Relaxed surfaces of Ag2HgO2 (P21/c)

Miller indices refer to the conventional cell with roughly a = 5.1 Å, b = 5.8 Å, c = 5.5 Å, beta = 94.0°. A slab's termination, or an adsorbate's site, needn't be the most stable one. Unless it was free, the lattice is the bulk crystal's, which may come from another functional.

A (011) slab (12 Ag, 6 Hg and 12 O atoms), relaxed in r2SCAN+rVV10 with the first 12 atoms held:
30
Lattice="5.1059 0 0 -0.5809 8.0466 0 0 0 26.7519" pbc="T T F"
Ag 2.15 4.457 11.221
Ag 1.794 7.471 11.51
O 0.616 3.173 11.907
O 0.326 6.461 12.617
Ag 2.085 2.032 12.877
Hg 4.525 3.881 13.376
Hg 4.234 7.904 13.376
Ag 1.859 5.73 13.875
O 3.618 1.3 14.135
O 3.328 4.588 14.845
Ag 2.15 0.291 15.242
Ag 1.794 3.305 15.531
Ag 1.42 1.132 7.723
O 0.507 7.073 7.88
O 1.609 3.108 8.433
Ag 2.093 6.081 8.78
Hg -0.044 3.999 9.199
Hg 4.497 7.669 9.502
Ag 2.832 2.049 9.879
O 3.657 5.257 9.948
O 3.986 0.6 10.902
O -0.042 7.161 15.85
O 0.287 2.504 16.804
Ag 1.112 5.712 16.873
Hg 4.553 0.093 17.25
Hg 3.988 3.762 17.553
Ag 1.851 1.68 17.972
O 2.335 4.654 18.319
O 3.437 0.689 18.872
Ag 2.524 6.629 19.029

A (011) slab (24 Ag, 12 Hg and 24 O atoms), relaxed in r2SCAN+rVV10 with the first 24 atoms held:
60
Lattice="8.0675 0 0 0.7353 10.1852 0 0 0 26.7519" pbc="T T F"
Ag 4.658 2.627 11.221
Ag 5.026 7.72 11.221
Ag 7.69 2.765 11.51
Ag 8.057 7.858 11.51
O 3.488 4.249 11.907
O 3.856 9.342 11.907
O 6.789 4.302 12.617
O 7.157 9.395 12.617
Ag 2.244 2.867 12.877
Ag 2.612 7.96 12.877
Hg 3.912 0.3 13.376
Hg 7.946 0.3 13.376
Hg 4.28 5.393 13.376
Hg 8.314 5.393 13.376
Ag 5.949 2.826 13.875
Ag 6.316 7.918 13.875
O 1.404 1.39 14.135
O 1.771 6.483 14.135
O 4.704 1.443 14.845
O 5.072 6.536 14.845
Ag 0.503 2.927 15.242
Ag 0.87 8.02 15.242
Ag 3.535 3.065 15.531
Ag 3.902 8.158 15.531
Ag 5.386 9.038 7.175
Ag 1.473 3.6 7.61
O 7.574 9.045 7.783
O 7.471 4.09 7.923
O 3.444 9.083 8.376
O 3.389 3.311 8.476
Ag 6.411 2.584 8.889
Ag 6.743 7.533 8.919
Hg 4.417 4.857 9.267
Hg 8.478 10.121 9.26
Hg 3.938 0.067 9.498
Hg 8.278 5.183 9.467
Ag 2.45 7.705 9.585
Ag 2.111 2.252 9.891
O 5.776 6.1 10.096
O 5.558 1.096 10.167
O 0.604 1.037 10.718
O 1.255 6.375 10.727
O 7.589 4.655 16.034
O 7.673 9.503 16.025
O 2.634 4.597 16.585
O 3.152 9.777 16.656
Ag 6.081 3.441 16.861
Ag 6.478 8.173 17.166
Hg 7.982 0.51 17.285
Hg 4.255 5.626 17.254
Hg 3.776 0.836 17.485
Hg 0.45 5.757 17.492
Ag 2.185 8.345 17.833
Ag 1.782 3.109 17.863
O 4.804 2.382 18.276
O 5.484 6.795 18.375
O 0.722 1.602 18.829
O 1.354 6.833 18.969
Ag 6.72 2.092 19.142
Ag 3.542 6.84 19.577

A (302) slab (32 Ag, 16 Hg and 32 O atoms), relaxed in r2SCAN+rVV10 with the first 36 atoms held:
80
Lattice="5.7898 0 0 0 20.59 0 0 0 24.4389" pbc="T T F"
Ag 1.911 5.329 9.971
Ag 0.984 15.624 9.971
Hg 0 0 10.141
Hg 2.895 10.295 10.141
O 5.279 1.955 10.217
O 3.406 12.25 10.217
Ag 4.806 4.966 10.31
Ag 3.879 15.261 10.31
Ag 0.984 2.886 11.357
Ag 1.911 13.181 11.357
O 0.511 5.896 11.451
Hg 0 7.851 11.527
O 2.384 16.191 11.451
Hg 2.895 18.146 11.527
O 5.279 9.807 11.603
O 3.406 20.102 11.603
Ag 3.879 2.522 11.696
Ag 4.806 12.817 11.696
Ag 1.911 0.442 12.743
Ag 0.984 10.737 12.743
O 2.384 3.453 12.836
O 0.511 13.748 12.836
Hg 2.895 5.408 12.912
Hg 0 15.703 12.912
O 3.406 7.363 12.988
O 5.279 17.658 12.988
Ag 4.806 0.079 13.082
Ag 3.879 10.374 13.082
Ag 1.911 8.294 14.129
Ag 0.984 18.589 14.129
O 0.511 1.009 14.222
O 2.384 11.304 14.222
Hg 0 2.964 14.298
Hg 2.895 13.259 14.298
Ag 4.806 7.93 14.467
Ag 3.879 18.225 14.467
O 4.585 2.802 6.747
O 4.099 13.097 6.747
Hg 5.082 4.71 7.075
Hg 3.603 15.005 7.075
O 5.293 6.724 7.334
O 3.391 17.019 7.334
Ag 0.279 1.613 7.461
Ag 2.616 11.908 7.461
Ag 4.905 9.865 8.111
Ag 3.78 20.16 8.111
O 1.942 0.656 8.344
O 0.953 10.951 8.344
Ag 0.944 7.642 8.537
Ag 1.951 17.937 8.537
Hg 2.828 2.481 8.58
Hg 0.067 12.776 8.58
Ag 3.851 7.425 8.653
Ag 4.834 17.72 8.653
O 3.376 4.428 8.868
O 5.309 14.723 8.868
O 2.432 8.323 9.878
O 0.463 18.618 9.878
O 5.327 4.936 14.561
O 3.358 15.231 14.561
O 0.481 8.831 15.571
O 2.414 19.126 15.571
Ag 0.956 5.835 15.786
Ag 1.939 16.13 15.786
Hg 2.962 0.483 15.858
Ag 3.838 5.617 15.902
Hg 5.723 10.778 15.858
Ag 4.846 15.912 15.902
O 3.848 2.309 16.095
O 4.837 12.604 16.095
Ag 2.01 3.394 16.328
Ag 0.885 13.689 16.328
Ag 5.511 1.352 16.978
Ag 3.174 11.647 16.978
O 2.398 6.535 17.105
O 0.497 16.83 17.105
Hg 2.187 8.549 17.364
Hg 0.708 18.844 17.364
O 1.204 0.163 17.692
O 1.69 10.458 17.692

A (001) slab (24 Ag, 12 Hg and 24 O atoms), relaxed in r2SCAN+rVV10:
60
Lattice="7.7195 0 0 0.9653 7.6589 0 0 0 31.1642" pbc="T T F"
O 2.267 0.955 8.226
O 6.628 5.291 8.245
Ag 4.319 1.033 8.421
Ag 0.965 4.891 8.383
Ag 6.373 3.277 8.618
Ag 3.351 6.472 8.57
O 2.928 4.498 8.694
Hg 0.958 7.569 8.692
O 6.24 1.29 9.085
Hg 2.044 2.259 9.831
Hg 6.113 6.137 10.025
Ag 4.93 1.664 11.249
O 5.195 3.773 11.21
Ag 1.665 5.401 11.167
O 1.572 7.537 11.174
O 1.634 3.308 11.517
Ag 7.259 3.49 11.56
Ag 3.641 7.449 11.573
O 5.716 7.218 11.686
Hg 7.247 0.455 12.792
Hg 4.017 4.321 12.767
Ag 0.753 5.045 13.93
Ag 4.065 1.246 13.975
O 1.961 1.332 14.024
O 6.385 5.182 14.029
O 2.822 4.834 14.321
O 6.138 1.019 14.382
Ag 6.318 3.107 14.405
Ag 2.914 6.923 14.413
Hg 1.595 2.568 15.582
Hg 5.937 6.398 15.582
O 0.368 0.303 16.843
Ag 4.591 2.029 16.759
O 4.771 4.117 16.782
Ag 1.241 5.873 16.751
O 1.229 3.804 17.14
O 5.49 7.614 17.135
Ag 2.436 0.092 17.234
Ag 6.844 3.89 17.19
Hg 6.893 0.816 18.397
Hg 3.662 4.682 18.372
O 6.159 5.577 19.478
Ag 3.651 1.646 19.604
O 1.555 1.828 19.647
Ag 8.233 5.347 19.591
Ag 5.979 3.473 19.915
O 5.715 1.364 19.954
O 2.583 5.259 19.99
Ag 2.49 7.395 19.998
Hg 5.762 6.658 21.139
Hg 1.146 2.878 21.333
O 4.669 3.846 22.079
O 0.262 0.639 22.47
Ag 4.536 1.86 22.547
Hg 3.197 5.227 22.472
Ag 0.804 6.323 22.594
Ag 6.59 4.104 22.744
Ag 2.225 0.246 22.781
O 0.922 4.181 22.938
O 5.246 7.504 22.919

A (101) slab (24 Ag, 12 Hg and 24 O atoms), relaxed in r2SCAN+rVV10 with the first 24 atoms held:
60
Lattice="7.9728 0 0 0 11.5795 0 0 0 25.1359" pbc="T T F"
Ag 5.219 3.879 10.779
Ag 5.219 9.668 10.779
Ag 4.92 0.984 11.176
Ag 4.92 6.774 11.176
O 1.939 0.511 11.607
O 1.939 6.301 11.607
Hg 0 0 11.872
Hg 0 5.79 11.872
O 6.034 5.279 12.137
O 6.034 11.069 12.137
Ag 3.053 4.806 12.568
Ag 3.053 10.596 12.568
Ag 2.754 1.911 12.965
Ag 2.754 7.701 12.965
O 7.746 2.384 13.396
O 7.746 8.174 13.396
Hg 5.807 2.895 13.661
Hg 5.807 8.685 13.661
O 3.868 3.406 13.926
O 3.868 9.195 13.926
Ag 0.888 3.879 14.357
Ag 0.888 9.668 14.357
Ag 0.589 0.984 14.754
Ag 0.589 6.774 14.754
Ag 1.64 3.521 7.605
O 2.704 5.42 7.551
Hg 4.647 5.793 7.78
O 6.594 6.217 7.847
O 6.344 0.514 7.916
Hg 4.454 11.458 8.215
Ag 1.41 0.855 8.339
O 2.626 10.736 8.329
Ag 7.453 4.762 9.041
Ag 7.357 10.602 8.972
Ag 7.084 1.954 9.213
Ag 7.278 7.668 9.184
Ag 2.236 5.888 9.536
O 4.189 8.164 9.741
O 4.09 2.388 9.83
Hg 2.266 8.86 9.898
O 0.282 9.201 10.209
Hg 2.122 2.82 10.278
O 0.113 3.32 10.453
O 5.663 0.579 15.308
O 5.64 6.168 15.384
Hg 3.601 0.374 15.638
Hg 3.666 5.768 15.612
O 1.699 5.28 15.688
O 1.696 11.072 15.712
Ag 4.26 9.347 16.315
Ag 6.656 10.664 16.331
Ag 6.806 4.774 16.401
Ag 6.509 1.992 16.596
Ag 6.429 7.661 16.583
O 3.546 2.313 16.808
O 3.135 7.755 17.096
Hg 1.69 2.842 17.161
Hg 1.335 8.518 17.27
O 7.743 3.349 17.57
O 7.424 9.191 17.556
